Relaxed structures: P63/mmc GaS(0001) on Fm-3m PbTe(100)

9 cells of GaS(0001) on 5 of PbTe(100), with [1-100] along [001]; the film is strained by +5.0% and +1.0% in the plane and −1.6% along its normal. The learned potential PET-MAD placed the film on the substrate, for up to three pairs of terminations. DFT then relaxed up to 6 Å on each side of the interface, with the rest of the substrate held and the rest of the film rigid, and the same atoms of each slab alone.

The interface (54 Ga, 35 Pb, 54 S and 35 Te atoms), relaxed in r2SCAN+rVV10:
178
Lattice="4.6017 4.6017 0 -13.8051 9.2034 0 0 0 56" pbc="T T F"
Te -2.306 2.303 6.71
Te 2.296 2.303 6.71
Te -6.907 6.905 6.71
Te -2.306 6.905 6.71
Te -6.907 11.506 6.71
Pb -0.006 0.011 6.86
Pb -4.607 4.613 6.86
Pb -0.006 4.613 6.86
Pb -9.209 9.214 6.86
Pb -4.607 9.214 6.86
Pb -2.298 2.302 9.832
Pb 2.304 2.302 9.832
Pb -6.9 6.903 9.832
Pb -2.298 6.903 9.832
Pb -6.9 11.505 9.832
Te -4.602 4.597 9.932
Te 0 4.597 9.932
Te -9.204 9.199 9.932
Te -4.602 9.199 9.932
Te -9.204 13.801 9.932
Pb 0 0 13.225
Te -2.301 2.301 13.225
Te 2.301 2.301 13.225
Pb -4.602 4.602 13.225
Pb 0 4.602 13.225
Te -6.902 6.902 13.225
Te -2.301 6.902 13.225
Pb -9.203 9.203 13.225
Pb -4.602 9.203 13.225
Te -6.902 11.504 13.225
Te 0 0 16.479
Pb -2.301 2.301 16.479
Pb 2.301 2.301 16.479
Te -4.602 4.602 16.479
Te 0 4.602 16.479
Pb -6.902 6.902 16.479
Pb -2.301 6.902 16.479
Te -9.203 9.203 16.479
Te -4.602 9.203 16.479
Pb -6.902 11.504 16.479
Pb 0 0 19.733
Te -2.301 2.301 19.733
Te 2.301 2.301 19.733
Pb -4.602 4.602 19.733
Pb 0 4.602 19.733
Te -6.902 6.902 19.733
Te -2.301 6.902 19.733
Pb -9.203 9.203 19.733
Pb -4.602 9.203 19.733
Te -6.902 11.504 19.733
Te -4.61 4.58 23.049
Te -0.005 4.581 23.049
Te -9.205 9.187 23.049
Pb -2.302 2.285 23.091
Pb -6.913 6.878 23.095
Pb -2.302 6.883 23.091
Te -4.616 9.174 23.051
Pb -11.515 11.476 23.095
Pb -6.898 11.492 23.09
Te -9.219 13.775 23.051
Pb -4.577 4.596 26.119
Pb 0.018 4.602 26.118
Pb -13.789 9.192 26.118
Pb -9.178 9.203 26.121
Pb -4.588 9.196 26.119
Te -2.307 2.281 26.202
Te -6.926 6.864 26.205
Te -2.309 6.877 26.202
Te -11.53 11.463 26.206
Te -6.899 11.492 26.2
S -2.961 5.109 29.55
S -9.088 6.652 29.545
S -11.645 9.214 29.547
S -0.38 2.571 29.553
S 3.202 3.612 29.573
S 0.613 6.134 29.552
S -5.484 7.695 29.57
S -1.922 8.719 29.555
S -8.079 10.22 29.558
Ga 0.116 0.52 30.596
Ga -2.452 3.055 30.566
Ga 1.129 4.088 30.587
Ga -5.007 5.624 30.588
Ga -1.441 6.645 30.567
Ga -7.564 8.167 30.576
Ga -3.976 9.211 30.595
Ga -10.131 10.735 30.578
Ga -6.546 11.754 30.564
Ga 0.11 0.513 33.028
Ga -2.451 3.062 33.012
Ga 1.13 4.089 33.023
Ga -5.006 5.624 33.024
Ga -1.432 6.645 33.014
Ga -7.563 8.176 33.017
Ga -3.981 9.205 33.028
Ga -10.122 10.736 33.018
Ga -6.543 11.756 33.011
S -0.392 2.568 34.04
S 3.187 3.591 34.04
S -2.948 5.125 34.04
S 0.631 6.147 34.04
S -9.084 6.659 34.04
S -5.505 7.681 34.04
S -1.926 8.704 34.04
S -11.64 9.215 34.04
S -8.061 10.238 34.04
S 0.101 0.499 37.148
S -2.455 3.056 37.148
S 1.124 4.079 37.148
S -5.012 5.612 37.148
S -1.432 6.635 37.148
S -7.568 8.169 37.148
S -3.989 9.192 37.148
S -10.125 10.726 37.148
S -6.545 11.748 37.148
Ga -0.396 2.559 38.176
Ga 3.184 3.581 38.176
Ga -2.952 5.115 38.176
Ga 0.627 6.138 38.176
Ga -9.088 6.649 38.176
Ga -5.508 7.672 38.176
Ga -1.929 8.694 38.176
Ga -11.644 9.206 38.176
Ga -8.065 10.228 38.176
Ga -0.395 2.56 40.619
Ga 3.184 3.583 40.619
Ga -2.952 5.117 40.619
Ga 0.627 6.139 40.619
Ga -9.087 6.651 40.619
Ga -5.508 7.673 40.619
Ga -1.929 8.696 40.619
Ga -11.644 9.207 40.619
Ga -8.065 10.23 40.619
S 0.103 0.502 41.644
S -2.454 3.059 41.644
S 1.125 4.082 41.644
S -5.01 5.615 41.644
S -1.431 6.638 41.644
S -7.567 8.172 41.644
S -3.988 9.194 41.644
S -10.123 10.728 41.644
S -6.544 11.751 41.644
S -0.389 2.568 44.765
S 3.19 3.591 44.765
S -2.945 5.125 44.765
S 0.634 6.147 44.765
S -9.081 6.659 44.765
S -5.502 7.681 44.765
S -1.923 8.704 44.765
S -11.638 9.215 44.765
S -8.058 10.238 44.765
Ga 0.109 0.508 45.792
Ga -2.447 3.065 45.792
Ga 1.132 4.087 45.792
Ga -5.004 5.621 45.792
Ga -1.425 6.644 45.792
Ga -7.56 8.178 45.792
Ga -3.981 9.2 45.792
Ga -10.117 10.734 45.792
Ga -6.538 11.757 45.792
Ga 0.107 0.51 48.24
Ga -2.449 3.067 48.24
Ga 1.13 4.089 48.24
Ga -5.006 5.623 48.24
Ga -1.427 6.646 48.24
Ga -7.562 8.18 48.24
Ga -3.983 9.202 48.24
Ga -10.119 10.736 48.24
Ga -6.54 11.759 48.24
S -0.391 2.569 49.275
S 3.188 3.591 49.275
S -2.947 5.125 49.275
S 0.632 6.148 49.275
S -9.083 6.659 49.275
S -5.504 7.682 49.275
S -1.925 8.704 49.275
S -11.64 9.216 49.275
S -8.06 10.238 49.275

The strained slab of P63/mmc GaS(0001) alone (54 Ga and 54 S atoms), relaxed in r2SCAN+rVV10:
108
Lattice="4.6017 4.6017 0 -13.8051 9.2034 0 0 0 33.6" pbc="T T F"
S -0.394 2.565 6.951
S 3.185 3.587 6.951
S -2.951 5.121 6.951
S 0.628 6.144 6.951
S -9.086 6.655 6.951
S -5.507 7.678 6.951
S -1.928 8.7 6.951
S -11.643 9.212 6.951
S -8.064 10.234 6.951
Ga 0.104 0.506 7.973
Ga -2.452 3.063 7.973
Ga 1.127 4.086 7.973
Ga -5.009 5.62 7.973
Ga -1.43 6.642 7.973
Ga -7.565 8.176 7.973
Ga -3.986 9.199 7.973
Ga -10.122 10.732 7.973
Ga -6.543 11.755 7.973
Ga 0.104 0.506 10.415
Ga -2.452 3.062 10.415
Ga 1.127 4.085 10.415
Ga -5.009 5.619 10.415
Ga -1.43 6.641 10.415
Ga -7.565 8.175 10.415
Ga -3.986 9.198 10.415
Ga -10.122 10.732 10.415
Ga -6.543 11.754 10.415
S -0.393 2.565 11.438
S 3.186 3.587 11.438
S -2.95 5.121 11.438
S 0.629 6.144 11.438
S -9.085 6.655 11.438
S -5.506 7.678 11.438
S -1.927 8.7 11.438
S -11.642 9.212 11.438
S -8.063 10.234 11.438
S 0.1 0.496 14.546
S -2.457 3.053 14.546
S 1.122 4.075 14.546
S -5.013 5.609 14.546
S -1.434 6.632 14.546
S -7.57 8.165 14.546
S -3.991 9.188 14.546
S -10.126 10.722 14.546
S -6.547 11.745 14.546
Ga -0.397 2.555 15.574
Ga 3.182 3.578 15.574
Ga -2.954 5.112 15.574
Ga 0.625 6.134 15.574
Ga -9.089 6.646 15.574
Ga -5.51 7.668 15.574
Ga -1.931 8.691 15.574
Ga -11.646 9.202 15.574
Ga -8.067 10.225 15.574
Ga -0.397 2.557 18.016
Ga 3.182 3.579 18.016
Ga -2.954 5.113 18.016
Ga 0.626 6.136 18.016
Ga -9.089 6.647 18.016
Ga -5.51 7.67 18.016
Ga -1.931 8.692 18.016
Ga -11.646 9.204 18.016
Ga -8.067 10.226 18.016
S 0.101 0.499 19.042
S -2.455 3.055 19.042
S 1.124 4.078 19.042
S -5.012 5.612 19.042
S -1.433 6.635 19.042
S -7.568 8.168 19.042
S -3.989 9.191 19.042
S -10.125 10.725 19.042
S -6.546 11.747 19.042
S -0.391 2.565 22.162
S 3.188 3.587 22.162
S -2.947 5.121 22.162
S 0.632 6.144 22.162
S -9.083 6.655 22.162
S -5.504 7.678 22.162
S -1.925 8.7 22.162
S -11.639 9.212 22.162
S -8.06 10.234 22.162
Ga 0.107 0.505 23.19
Ga -2.449 3.061 23.19
Ga 1.13 4.084 23.19
Ga -5.006 5.618 23.19
Ga -1.427 6.64 23.19
Ga -7.562 8.174 23.19
Ga -3.983 9.197 23.19
Ga -10.119 10.731 23.19
Ga -6.54 11.753 23.19
Ga 0.105 0.507 25.638
Ga -2.451 3.063 25.638
Ga 1.128 4.086 25.638
Ga -5.008 5.62 25.638
Ga -1.428 6.642 25.638
Ga -7.564 8.176 25.638
Ga -3.985 9.199 25.638
Ga -10.121 10.733 25.638
Ga -6.541 11.755 25.638
S -0.393 2.565 26.673
S 3.186 3.588 26.673
S -2.949 5.122 26.673
S 0.63 6.144 26.673
S -9.085 6.656 26.673
S -5.506 7.678 26.673
S -1.927 8.701 26.673
S -11.641 9.212 26.673
S -8.062 10.235 26.673
